Relaxed structures: P42/mnm SnO2(110) on I41/a HfGeO4(112)

2 cells of SnO2(110) on 1 of HfGeO4(112), with [001] along [11-1]; the film is strained by +2.0% and −2.5% in the plane and +1.0% along its normal. The learned potential PET-MAD placed the film on the substrate, for up to three pairs of terminations. DFT then relaxed up to 6 Å on each side of the interface, with the rest of the substrate held and the rest of the film rigid, and the same atoms of each slab alone.

The interface (14 Ge, 14 Hf, 104 O and 24 Sn atoms), relaxed in r2SCAN+rVV10:
156
Lattice="6.2493 0 0 0 6.8527 0 0 0 53.76" pbc="T T F"
O 2.695 5.784 6.913
O 4.712 3.279 7.183
O 2.474 1.771 7.356
O 5.192 0.227 7.538
Ge 4.273 1.759 7.904
O 0.428 4.764 7.893
Hf 4.267 5.142 7.958
Hf 1.325 6.735 8.025
Ge 1.375 3.243 8.105
O 0.533 1.866 8.765
O 2.748 3.931 8.929
O 3.033 6.616 9.184
O 4.401 2.028 9.701
O 0.507 6.568 10.047
O 4.696 4.81 10.061
O 0.866 3.599 10.68
Hf 6.183 1.688 10.841
Ge 3.097 0.02 10.914
Hf 3.118 3.423 10.902
Ge 6.217 5.102 10.888
O 2.163 1.508 11.085
O 2.57 5.347 11.634
O 4.657 0.341 11.675
O 4.883 3.101 12.008
O 0.089 5.466 12.619
O 0.308 1.386 12.954
O 2.402 3.226 12.999
O 2.761 0.2 13.546
Hf 4.984 0 13.746
Ge 1.86 1.713 13.746
Ge 4.984 3.426 13.746
Hf 1.86 5.139 13.746
O 4.083 4.939 13.946
O 4.442 1.913 14.492
O 0.287 3.753 14.538
O 0.506 6.526 14.873
O 1.967 2.04 15.484
O 2.187 4.813 15.819
O 4.281 6.652 15.864
O 4.639 3.627 16.411
Ge 0.614 0 16.611
Hf 3.738 1.713 16.611
Hf 0.614 3.426 16.611
Ge 3.738 5.139 16.611
O 5.962 1.513 16.811
O 2.165 0.327 17.403
O 0.071 5.34 17.358
O 2.385 3.099 17.738
O 3.846 5.466 18.35
O 4.065 1.386 18.685
O 6.16 3.226 18.73
O 0.269 0.2 19.277
Hf 2.492 0 19.477
Ge 5.617 1.713 19.477
Ge 2.492 3.426 19.477
Hf 5.617 5.139 19.477
O 1.591 4.939 19.677
O 1.949 1.913 20.223
O 4.044 3.753 20.269
O 4.263 6.526 20.604
O 5.725 2.045 21.209
O 5.959 4.8 21.574
O 1.789 6.648 21.59
O 2.135 3.639 22.206
Hf 1.236 1.707 22.347
Hf 4.394 3.414 22.346
Ge 4.351 6.848 22.333
Ge 1.243 5.168 22.392
O 3.457 1.507 22.531
O 5.906 0.307 23.093
O 3.812 5.333 23.067
O 6.146 3.045 23.517
O 1.375 5.611 24.115
O 1.556 1.277 24.418
O 3.751 3.154 24.458
O 4.104 0.239 24.98
Hf 6.159 0.039 25.214
Ge 3.095 1.696 25.17
Hf 3.17 5.031 25.163
Ge 0.082 3.444 25.252
O 5.306 4.9 25.36
O 1.657 3.868 25.814
O 5.941 2.002 26.247
O 2.806 1.694 26.817
O 3.17 5.675 27.163
O 0.138 6.203 27.196
O 4.748 3.669 28.332
Sn 0.025 2.278 28.525
O 1.536 3.677 28.532
Sn 4.75 5.786 28.496
Sn 3.135 2.356 28.621
Sn 1.62 5.787 28.559
O 4.706 1 28.704
O 1.564 0.997 28.888
O 0.021 5.676 29.836
O 3.198 5.7 29.836
O 0.002 2.457 30.613
O 3.169 2.481 30.639
O 1.594 0.3 31.892
O 4.717 0.303 31.896
Sn 1.58 2.398 31.918
Sn 4.721 2.401 31.947
O 1.593 4.49 31.944
Sn 0.028 5.812 31.917
Sn 3.159 5.812 31.923
O 4.717 4.49 31.971
O 0.028 2.389 33.245
O 3.152 2.389 33.245
O 0.028 5.813 33.993
O 3.153 5.813 33.993
O 1.59 1.057 35.316
O 4.714 1.057 35.316
Sn 0.028 2.388 35.316
Sn 3.153 2.388 35.316
O 1.591 3.72 35.317
O 4.715 3.72 35.317
Sn 1.59 5.815 35.316
Sn 4.715 5.815 35.316
O 0.028 5.816 36.639
O 3.152 5.816 36.639
O 0.028 2.387 37.388
O 3.153 2.387 37.388
O 1.591 0.293 38.711
O 4.715 0.293 38.711
Sn 1.59 2.388 38.711
Sn 4.715 2.388 38.711
O 1.59 4.483 38.71
O 4.714 4.483 38.71
Sn 0.028 5.814 38.711
Sn 3.153 5.814 38.711
O 0.028 2.389 40.034
O 3.152 2.389 40.034
O 0.028 5.813 40.782
O 3.153 5.813 40.782
O 1.59 1.039 42.096
O 4.714 1.039 42.096
Sn 0.027 2.385 42.146
Sn 3.152 2.385 42.146
O 1.59 3.731 42.099
O 4.714 3.731 42.099
Sn 1.59 5.811 42.057
Sn 4.715 5.811 42.057
O 0.028 5.813 43.391
O 3.153 5.813 43.391
O 0.028 2.384 44.205
O 3.152 2.384 44.205
Sn 0.026 5.809 45.393
Sn 3.151 5.809 45.393
O 1.589 0.228 45.657
O 4.714 0.228 45.657
Sn 1.589 2.383 45.654
Sn 4.713 2.383 45.654
O 1.59 4.537 45.653
O 4.714 4.537 45.653
O 0.026 2.386 46.849
O 3.151 2.386 46.849

The strained slab of P42/mnm SnO2(110) alone (48 O and 24 Sn atoms), relaxed in r2SCAN+rVV10:
72
Lattice="6.2493 0 0 0 6.8527 0 0 0 33.6" pbc="T T F"
O 0.032 5.812 6.967
O 3.157 5.812 6.967
O 1.595 1.112 8.173
O 4.719 1.112 8.173
O 1.595 3.658 8.172
O 4.719 3.658 8.171
Sn 1.595 5.811 8.16
Sn 4.72 5.811 8.16
Sn 0.032 2.385 8.422
Sn 3.157 2.385 8.422
O 0.033 5.812 9.614
O 3.157 5.812 9.614
O 0.032 2.387 10.418
O 3.157 2.386 10.418
O 1.595 0.31 11.717
O 4.72 0.31 11.717
O 1.595 4.465 11.716
O 4.72 4.465 11.716
Sn 0.033 5.813 11.664
Sn 3.158 5.813 11.664
Sn 1.595 2.387 11.754
Sn 4.719 2.387 11.754
O 0.033 2.389 13.03
O 3.157 2.389 13.03
O 0.033 5.813 13.779
O 3.157 5.813 13.779
O 1.594 1.057 15.101
O 4.719 1.057 15.101
Sn 0.033 2.388 15.102
Sn 3.157 2.388 15.102
O 1.595 3.72 15.102
O 4.72 3.72 15.102
Sn 1.595 5.815 15.102
Sn 4.72 5.815 15.102
O 0.033 5.816 16.425
O 3.157 5.816 16.425
O 0.033 2.387 17.173
O 3.157 2.387 17.173
O 1.595 0.293 18.497
O 4.72 0.293 18.497
Sn 1.595 2.388 18.497
Sn 4.72 2.388 18.497
O 1.594 4.483 18.496
O 4.719 4.483 18.496
Sn 0.033 5.814 18.497
Sn 3.157 5.814 18.497
O 0.033 2.389 19.82
O 3.157 2.389 19.82
O 0.033 5.813 20.568
O 3.157 5.813 20.568
Sn 1.595 5.811 21.843
Sn 4.719 5.811 21.843
O 1.594 1.039 21.882
O 4.719 1.039 21.882
Sn 0.032 2.385 21.932
Sn 3.156 2.385 21.932
O 1.594 3.731 21.884
O 4.719 3.731 21.884
O 0.033 5.813 23.177
O 3.157 5.813 23.177
O 0.033 2.384 23.991
O 3.157 2.384 23.991
Sn 0.031 5.809 25.179
Sn 3.156 5.809 25.179
O 1.594 0.228 25.443
O 4.719 0.228 25.443
Sn 1.593 2.383 25.44
Sn 4.718 2.383 25.44
O 1.594 4.537 25.439
O 4.719 4.537 25.439
O 0.03 2.386 26.634
O 3.155 2.386 26.634
